Relaxed structures: P-6m2 LiPd(0001) on I4/mmm In(101)

13 cells of LiPd(0001) on 9 of In(101), with [7-5-20] along [010]; the film is strained by +0.3% and −0.3% in the plane and +0.1% along its normal. The learned potential PET-MAD placed the film on the substrate, for up to three pairs of terminations. DFT then relaxed up to 6 Å on each side of the interface, with the rest of the substrate held and the rest of the film rigid, and the same atoms of each slab alone.

The strained slab of P-6m2 LiPd(0001) alone (39 Li and 39 Pd atoms), relaxed in r2SCAN+rVV10:
78
Lattice="9.921 0 0 4.9605 8.6457 0 0 0 24" pbc="T T F"
Pd 9.641 0.526 6.938
Pd 2.392 1.191 6.937
Pd 5.063 1.856 6.938
Pd 7.733 2.521 6.938
Pd 10.404 3.186 6.937
Pd 3.154 3.851 6.938
Pd 5.825 4.516 6.938
Pd 8.496 5.181 6.937
Pd 11.168 5.847 6.943
Pd 3.917 6.512 6.941
Pd 6.588 7.177 6.937
Pd 9.26 7.842 6.936
Pd 11.932 8.506 6.938
Li 5.44 0.314 8.92
Li 8.11 0.981 8.921
Li 10.781 1.644 8.92
Li 3.531 2.308 8.919
Li 6.2 2.975 8.92
Li 8.871 3.64 8.919
Li 11.543 4.301 8.92
Li 4.292 4.969 8.92
Li 6.963 5.636 8.919
Li 9.635 6.299 8.919
Li 12.308 6.964 8.922
Li 5.058 7.632 8.92
Li 7.729 8.295 8.918
Pd 9.64 0.537 11.037
Pd 2.39 1.202 11.037
Pd 5.061 1.867 11.037
Pd 7.732 2.532 11.038
Pd 10.403 3.197 11.037
Pd 3.153 3.862 11.036
Pd 5.824 4.527 11.037
Pd 8.495 5.192 11.036
Pd 11.166 5.857 11.037
Pd 3.916 6.522 11.037
Pd 6.588 7.187 11.036
Pd 9.258 7.852 11.036
Pd 11.929 8.517 11.037
Li 5.435 0.314 13.063
Li 8.106 0.979 13.063
Li 10.777 1.644 13.063
Li 3.527 2.31 13.063
Li 6.198 2.974 13.063
Li 8.869 3.64 13.063
Li 11.54 4.305 13.063
Li 4.29 4.97 13.063
Li 6.961 5.635 13.063
Li 9.632 6.3 13.063
Li 12.303 6.965 13.063
Li 5.053 7.63 13.063
Li 7.724 8.295 13.063
Pd 9.633 0.525 15.118
Pd 2.383 1.191 15.118
Pd 5.054 1.856 15.118
Pd 7.725 2.521 15.118
Pd 10.396 3.186 15.118
Pd 3.147 3.851 15.118
Pd 5.818 4.516 15.118
Pd 8.489 5.181 15.118
Pd 11.16 5.846 15.118
Pd 3.91 6.511 15.118
Pd 6.581 7.176 15.118
Pd 9.252 7.841 15.118
Pd 11.923 8.506 15.118
Li 5.43 0.309 17.025
Li 8.102 0.975 17.025
Li 10.773 1.64 17.025
Li 3.523 2.305 17.025
Li 6.194 2.97 17.025
Li 8.865 3.635 17.025
Li 11.536 4.3 17.025
Li 4.286 4.965 17.025
Li 6.957 5.63 17.025
Li 9.628 6.295 17.025
Li 12.299 6.96 17.025
Li 5.049 7.625 17.025
Li 7.72 8.29 17.025

The interface (45 In, 39 Li and 39 Pd atoms), relaxed in r2SCAN+rVV10:
123
Lattice="9.921 0 0 4.9605 8.6457 0 0 0 38.4" pbc="T T F"
In 1.653 1.05 7.677
In 4.96 1.05 7.677
In 8.268 1.05 7.677
In 3.307 3.932 7.677
In 6.614 3.932 7.677
In 9.921 3.932 7.677
In 4.961 6.814 7.677
In 8.268 6.814 7.677
In 11.575 6.814 7.677
In 3.307 0.064 10.385
In 6.614 0.064 10.385
In 9.921 0.064 10.385
In 4.961 2.946 10.385
In 8.268 2.946 10.385
In 11.575 2.946 10.385
In 6.614 5.828 10.385
In 9.921 5.828 10.385
In 13.228 5.828 10.385
In 3.307 1.969 13.016
In 6.614 1.969 13.016
In 9.921 1.969 13.016
In 4.96 4.851 13.016
In 8.268 4.851 13.016
In 11.574 4.851 13.016
In 6.614 7.733 13.016
In 9.921 7.733 13.016
In 13.228 7.733 13.016
In 5.064 0.995 15.616
In 8.378 1.082 15.646
In 6.653 3.934 15.63
In 10.038 3.888 15.632
In 8.333 6.728 15.626
In 11.65 6.811 15.613
In 1.811 1.02 15.7
In 3.422 3.925 15.657
In 5.016 6.882 15.673
In 9.9 0.189 18.245
In 4.839 2.713 18.178
In 1.708 2.907 18.192
In 8.103 2.894 18.175
In 9.759 5.584 18.188
In 6.218 5.668 18.222
In 12.997 5.854 18.197
In 8.226 8.336 18.237
In 11.495 8.62 18.195
Li 6.275 3.571 20.534
Li 5.325 0.966 20.573
Li 8.039 1.399 20.571
Li 10.558 2.175 20.645
Li 3.408 2.917 20.629
Li 8.863 4.268 20.617
Li 11.5 4.867 20.553
Li 4.4 5.442 20.636
Li 9.694 7.04 20.611
Li 12.364 7.444 20.638
Li 7.127 6.331 20.709
Li 2.607 0.355 20.77
Li 5.061 8.041 20.815
Pd 6.929 0.451 22.615
Pd 5.047 2.488 22.596
Pd 7.731 3.106 22.595
Pd 10.393 3.788 22.632
Pd 3.137 4.469 22.63
Pd 5.845 5.125 22.633
Pd 11.146 6.442 22.637
Pd 9.231 8.467 22.649
Pd 9.609 1.108 22.668
Pd 2.357 1.829 22.681
Pd 8.512 5.785 22.664
Pd 13.81 7.088 22.699
Pd 6.583 7.78 22.735
Li 2.764 0.248 24.736
Li 5.423 0.913 24.695
Li 8.082 1.552 24.699
Li 10.755 2.222 24.722
Li 3.535 2.9 24.707
Li 6.204 3.55 24.689
Li 8.858 4.205 24.702
Li 11.533 4.886 24.709
Li 4.302 5.538 24.717
Li 6.962 6.201 24.731
Li 9.623 6.895 24.716
Li 12.281 7.554 24.716
Li 5.036 8.211 24.741
Pd 6.96 0.46 26.749
Pd 9.631 1.125 26.749
Pd 2.381 1.79 26.749
Pd 5.052 2.455 26.749
Pd 7.723 3.12 26.749
Pd 10.394 3.786 26.749
Pd 3.144 4.45 26.749
Pd 5.815 5.116 26.749
Pd 8.486 5.781 26.749
Pd 11.157 6.446 26.749
Pd 13.828 7.111 26.749
Pd 6.578 7.776 26.749
Pd 9.249 8.441 26.749
Li 2.754 0.235 28.835
Li 5.425 0.9 28.835
Li 8.096 1.565 28.835
Li 10.767 2.231 28.835
Li 3.517 2.896 28.835
Li 6.188 3.561 28.835
Li 8.859 4.226 28.835
Li 11.53 4.891 28.835
Li 4.28 5.556 28.835
Li 6.951 6.221 28.835
Li 9.622 6.886 28.835
Li 12.293 7.551 28.835
Li 5.043 8.216 28.835
Pd 6.957 0.457 30.812
Pd 9.628 1.122 30.812
Pd 2.378 1.787 30.812
Pd 5.049 2.452 30.812
Pd 7.72 3.117 30.812
Pd 10.391 3.782 30.812
Pd 3.141 4.447 30.812
Pd 5.812 5.112 30.812
Pd 8.483 5.777 30.812
Pd 11.154 6.442 30.812
Pd 13.825 7.107 30.812
Pd 6.575 7.772 30.812
Pd 9.246 8.438 30.812

The strained slab of P-6m2 LiPd(0001) alone (39 Li and 39 Pd atoms), relaxed in r2SCAN+rVV10:
78
Lattice="9.921 0 0 4.9605 8.6457 0 0 0 24" pbc="T T F"
Li 2.758 0.238 6.892
Li 5.429 0.902 6.891
Li 8.1 1.568 6.891
Li 10.771 2.233 6.892
Li 3.521 2.898 6.892
Li 6.192 3.563 6.891
Li 8.863 4.228 6.892
Li 11.534 4.893 6.892
Li 4.284 5.558 6.892
Li 6.955 6.223 6.892
Li 9.626 6.888 6.892
Li 12.297 7.553 6.892
Li 5.047 8.218 6.891
Pd 6.962 0.466 8.836
Pd 9.633 1.131 8.836
Pd 2.383 1.796 8.837
Pd 5.054 2.462 8.836
Pd 7.725 3.127 8.836
Pd 10.396 3.792 8.837
Pd 3.147 4.457 8.837
Pd 5.817 5.122 8.836
Pd 8.489 5.787 8.837
Pd 11.16 6.452 8.837
Pd 13.831 7.117 8.836
Pd 6.581 7.782 8.836
Pd 9.252 8.447 8.836
Li 2.756 0.236 10.925
Li 5.427 0.901 10.925
Li 8.098 1.567 10.925
Li 10.77 2.232 10.925
Li 3.519 2.897 10.925
Li 6.19 3.562 10.925
Li 8.861 4.227 10.925
Li 11.533 4.892 10.926
Li 4.283 5.557 10.925
Li 6.954 6.222 10.925
Li 9.624 6.887 10.925
Li 12.296 7.552 10.925
Li 5.046 8.217 10.925
Pd 6.96 0.46 12.958
Pd 9.632 1.125 12.958
Pd 2.382 1.791 12.958
Pd 5.053 2.456 12.958
Pd 7.724 3.121 12.958
Pd 10.395 3.786 12.958
Pd 3.145 4.451 12.958
Pd 5.816 5.116 12.958
Pd 8.487 5.781 12.958
Pd 11.158 6.446 12.958
Pd 13.829 7.111 12.958
Pd 6.579 7.776 12.958
Pd 9.25 8.441 12.958
Li 2.755 0.235 15.044
Li 5.425 0.901 15.044
Li 8.097 1.566 15.044
Li 10.768 2.231 15.044
Li 3.518 2.896 15.044
Li 6.189 3.561 15.044
Li 8.86 4.226 15.044
Li 11.531 4.891 15.044
Li 4.281 5.556 15.044
Li 6.952 6.221 15.044
Li 9.623 6.886 15.044
Li 12.294 7.551 15.044
Li 5.044 8.216 15.044
Pd 6.958 0.457 17.022
Pd 9.629 1.122 17.022
Pd 2.379 1.787 17.022
Pd 5.05 2.452 17.022
Pd 7.721 3.117 17.022
Pd 10.392 3.782 17.022
Pd 3.142 4.447 17.022
Pd 5.813 5.112 17.022
Pd 8.484 5.777 17.022
Pd 11.155 6.442 17.022
Pd 13.826 7.108 17.022
Pd 6.576 7.773 17.022
Pd 9.247 8.438 17.022
